Relaxed surfaces of In2Si2O7 (P21/c)

Miller indices refer to the conventional cell with roughly a = 4.7 Å, b = 10.4 Å, c = 5.4 Å, beta = 96.5°. A slab's termination, or an adsorbate's site, needn't be the most stable one. Unless it was free, the lattice is the bulk crystal's, which may come from another functional.

A (010) slab (4 In, 14 O and 4 Si atoms), relaxed in r2SCAN:
22
Lattice="4.7031 0 0 -0.6634 5.3704 0 0 0 23.8189" pbc="T T F"
O 3.853 3.631 7.133
O 1.555 0.473 7.337
In 2.499 2.242 7.831
Si 0.089 4.61 8.047
O 1.133 3.562 8.817
O 3.875 5.263 9.223
O 3.088 2.008 9.828
Si 3.946 0.757 10.444
In 1.472 3.184 10.9
O 2.29 5.132 11.26
O 0.438 1.363 11.374
O 0.107 4.048 12.445
O 2.622 2.447 12.559
In 1.804 0.499 12.919
Si 3.614 3.442 13.374
O 2.756 4.693 13.991
O 4.207 2.578 14.595
O 1.464 0.877 15.001
Si 0.421 1.924 15.772
In 2.167 4.928 15.988
O 1.223 3.158 16.482
O 4.185 0.946 16.686

A (011) slab (12 In, 42 O and 12 Si atoms), relaxed in r2SCAN:
66
Lattice="4.7031 0 0 -0.6634 11.6546 0 0 0 28.3932" pbc="T T F"
O 4.43 1.382 7.05
O 0.586 10.858 7.499
In 2.921 2.688 7.579
O 1.387 4.088 7.729
Si 0.599 0.55 8.151
O 2.778 7.781 8.154
In 1.47 9.301 8.39
O 1.8 1.456 8.84
O -0.287 5.814 9.017
Si 0.496 4.378 9.07
O 4.013 3.245 9.241
O 4.375 0.146 9.415
Si 3.647 7.206 9.4
O 0.132 8.307 9.699
O 2.255 9.886 10.266
O 1.44 4.265 10.409
In 2.52 2.392 10.697
O 2.763 7.068 10.789
Si 3.237 11.075 10.765
O 3.075 0.551 11.608
In 1.111 8.686 11.552
O -0.245 10.476 11.65
O 3.626 3.725 11.945
In 2.261 5.439 12.013
O 0.931 1.969 12.191
O 0.646 6.955 12.596
Si 0.068 3.146 12.933
In 1.442 0.079 13.042
O 1.921 9.885 13.161
O 1.102 4.287 13.458
O 3.328 5.751 13.872
Si -0.232 6.899 13.988
O 4.04 2.475 14.197
O 3.708 8.302 14.197
Si 2.945 9.705 14.405
O -0.615 10.853 14.522
O 2.274 0.663 14.935
O 0.792 6.719 15.232
In 1.934 4.87 15.351
Si 3.308 1.804 15.46
O 2.067 9.649 15.797
O 2.445 2.981 16.202
O 4.454 1.225 16.449
In 0.451 11.165 16.38
O 2.957 6.128 16.743
O 0.301 4.398 16.785
In 1.602 7.918 16.841
Si 4.179 5.529 17.628
O -0.051 9.535 17.605
In 0.857 2.557 17.697
O 1.936 0.684 17.985
O 0.457 6.718 18.127
O 2.581 8.297 18.695
O 3.705 4.804 18.979
Si 3.769 9.398 18.994
O 4.066 1.705 19.152
Si 2.881 0.571 19.323
O 3 10.789 19.376
O 1.576 3.493 19.553
In 1.242 7.303 20.003
Si 2.777 4.399 20.242
O -0.065 8.823 20.239
O 1.989 0.862 20.664
In 0.455 2.261 20.814
O 2.127 5.745 20.894
O 3.649 3.567 21.343

A (100) slab (12 In, 42 O and 12 Si atoms), relaxed in r2SCAN:
66
Lattice="5.4112 0 0 0 10.3435 0 0 0 27.3411" pbc="T T F"
O 0.344 2.249 7.026
O 3.049 2.922 7.026
O 2.378 0.498 7.254
O 5.083 4.674 7.254
Si 1.838 1.977 7.61
Si 4.544 3.195 7.61
In 4.694 6.259 8.356
In 1.988 9.256 8.356
O 1.261 7.298 8.514
O 3.966 8.218 8.514
O 1.719 2.281 9.248
O 4.424 2.891 9.248
O 3.032 5.36 9.196
O 0.326 10.155 9.196
Si 1.9 6.335 9.701
Si 4.606 9.18 9.701
O 0.514 5.579 10.2
O 3.219 9.937 10.2
In 3.165 1.672 10.585
In 0.46 3.5 10.585
O 2.562 7.191 10.928
O 5.267 8.324 10.928
O 4.914 1.913 11.778
O 2.208 3.259 11.778
In 4.42 6.751 12.009
In 1.715 8.764 12.009
O 1.646 0.447 12.26
O 4.351 4.725 12.26
Si 0.337 1.141 12.945
Si 3.042 4.03 12.945
O 0.687 7.315 13.234
O 3.393 8.2 13.234
O 4.835 0 13.671
O 2.129 5.172 13.671
O 0.865 2.143 14.107
O 3.571 3.028 14.107
Si 1.216 6.313 14.396
Si 3.921 9.202 14.396
O 5.318 5.619 15.081
O 2.612 9.896 15.081
In 2.543 1.579 15.332
In 5.249 3.592 15.332
O 2.05 7.084 15.564
O 4.756 8.431 15.564
O 4.402 2.019 16.414
O 1.696 3.152 16.414
In 3.798 6.844 16.756
In 1.093 8.671 16.756
O 1.039 0.407 17.142
O 3.744 4.765 17.142
Si 5.063 1.163 17.64
Si 2.358 4.008 17.64
O 3.932 0.188 18.145
O 1.226 4.984 18.145
O 5.245 7.453 18.093
O 2.539 8.063 18.093
O 0.292 2.126 18.827
O 2.997 3.046 18.827
In 2.27 1.088 18.986
In 4.975 4.084 18.986
Si 5.125 7.149 19.731
Si 2.42 8.366 19.731
O 4.586 5.669 20.087
O 1.88 9.846 20.087
O 1.209 7.421 20.315
O 3.914 8.094 20.315

A (101) slab (16 In, 56 O and 16 Si atoms), relaxed in r2SCAN:
88
Lattice="7.5921 0 0 0 10.3435 0 0 0 26.7639" pbc="T T F"
O 4.824 0.512 7.011
O 2.354 2.42 7.061
O 0.955 7.686 7.249
O 2.363 10.274 7.192
Si 3.43 1.176 7.49
In 0.415 1.704 7.572
O 7.538 10.054 7.718
O 6.616 3.122 7.79
Si 1.367 9.132 7.795
O 4.536 7.525 7.966
In 5.603 9.227 8.066
O 3.813 1.881 8.926
O 2.933 5.613 8.89
O 5.536 5.237 9.01
Si 6.584 4.001 9.144
Si 4.384 6.381 9.082
In 2.459 3.595 9.163
In 0.975 6.743 9.153
O 2.027 8.784 9.233
O 0.489 4.685 9.361
O 1.141 1.913 9.584
O 6.85 8.08 9.602
O 5.226 9.9 10.305
O 6.156 3.103 10.454
O 4.336 7.041 10.602
In 4.584 1.559 10.835
Si 6.616 9.114 10.825
Si 1.211 1.121 11.001
In 2.988 8.707 11.021
O 0.18 10.222 10.963
O 3.259 3.265 11.136
O 2.699 0.472 11.297
O 1.374 7.229 11.263
O 0.748 2.1 12.211
O 7.131 5.599 12.252
O 6.424 8.461 12.296
In 6.695 3.556 12.481
Si 1.009 6.273 12.513
In 5.189 6.701 12.542
Si 3.248 3.978 12.588
O 2.107 5.107 12.604
O 5.419 1.85 12.797
O 4.715 4.658 12.846
O 3.505 8.123 12.959
O 2.897 2.951 13.805
O 1.687 9.829 13.918
O 0.983 7.021 13.967
In 1.213 1.529 14.221
Si 3.153 9.15 14.176
O 4.294 10.279 14.16
Si 5.393 1.101 14.251
In 7.299 8.727 14.283
O 6.862 0.428 14.511
O 7.569 3.289 14.468
O 5.654 7.272 14.552
O 5.027 2.057 15.501
O 3.702 5.644 15.467
O 3.143 8.437 15.628
In 3.413 3.536 15.742
O 6.221 5.05 15.801
Si 5.19 6.293 15.763
Si 7.378 3.942 15.939
In 1.817 6.731 15.929
O 2.066 1.87 16.162
O 0.246 8.274 16.31
O 1.176 4.728 16.458
O 7.144 2.908 17.162
O 5.261 7.085 17.18
O 5.913 9.857 17.403
O 4.375 3.613 17.531
In 5.427 1.572 17.611
In 3.943 8.766 17.601
Si 7.41 9.173 17.62
Si 2.017 1.209 17.682
O 0.865 0.065 17.754
O 2.589 7.053 17.838
O 3.469 0.441 17.874
In 0.798 4.056 18.698
O 1.866 2.353 18.798
Si 5.035 3.96 18.968
O 6.456 4.883 19.045
O 7.378 8.294 18.974
In 5.986 6.876 19.192
Si 2.972 6.348 19.274
O 5.446 2.514 19.515
O 4.039 5.103 19.572
O 4.048 7.592 19.703
O 1.577 5.684 19.753
